Relaxed point defects in Ti2Hf5N8 (Immm)

Each is one defect in a periodic cell, named by the atoms that it adds and removes. Nearby atoms may have rearranged, and its site needn't be the most stable one. Unless it was free, the lattice is the bulk crystal's, which may come from another functional.

One interstitial He atom (HeHf20N32Ti8), relaxed in r2SCAN with the lattice free:
61
Lattice="-6.3014 6.25 0 0 -6.25 -8.8395 0 -25.0001 -17.6789" pbc="T T T"
Ti -3.125 -28.125 -26.5
N -6.276 -21.875 -24.273
N -1.44 -26.478 -22.081
Hf -3.125 -24.989 -22.081
Ti -6.264 -21.875 -22.081
N -4.798 -20.246 -22.081
N -6.276 -18.75 -19.986
Hf -1.55 -23.436 -19.869
Hf -4.699 -20.314 -19.869
Hf -1.55 -20.314 -19.869
N -3.125 -18.75 -19.853
Hf -4.704 -17.192 -19.867
N -3.125 -21.875 -19.754
N -4.602 -20.382 -17.661
N -1.647 -20.382 -17.661
Ti -3.125 -18.75 -17.661
N -4.602 -17.118 -17.66
N -1.647 -17.118 -17.66
Hf -6.276 -15.625 -17.661
N -3.125 -15.625 -15.568
Hf -1.546 -20.308 -15.455
N -3.125 -18.75 -15.469
Hf -4.699 -17.186 -15.453
Hf -1.55 -17.186 -15.453
Hf -4.699 -14.064 -15.453
Hf -4.703 -10.942 -15.455
N -6.275 -9.375 -15.434
N -6.276 -12.5 -15.335
N -1.452 -17.254 -13.241
N -1.452 -13.996 -13.241
Ti -6.276 -12.5 -13.241
Hf -3.125 -12.511 -13.241
N -4.81 -11.023 -13.241
Ti -6.287 -9.375 -13.241
He -3.125 -9.375 -13.241
N -4.81 -7.727 -13.241
N -6.276 -6.25 -11.147
Hf -1.546 -10.942 -11.027
N -6.275 -9.375 -11.048
Hf -4.704 -7.808 -11.027
N -3.125 -6.25 -11.013
N -3.125 -9.375 -10.892
Ti -3.125 -9.375 -8.822
N -4.602 -7.882 -8.821
N -1.647 -7.882 -8.821
Ti -3.125 -6.25 -8.821
N -4.602 -4.618 -8.822
N -1.647 -4.618 -8.822
Hf -6.276 -3.125 -8.821
N -3.125 -3.125 -6.75
Hf -1.55 -7.814 -6.613
N -3.125 -6.25 -6.63
Hf -1.546 -4.692 -6.616
Hf -4.703 -1.558 -6.616
N -6.276 0 -6.496
N -1.44 -4.773 -4.402
Ti -6.276 0 -4.402
N -4.798 1.496 -4.402
Hf -1.546 -1.558 -2.187
Hf -4.699 1.564 -2.19
N -6.276 3.125 -2.209
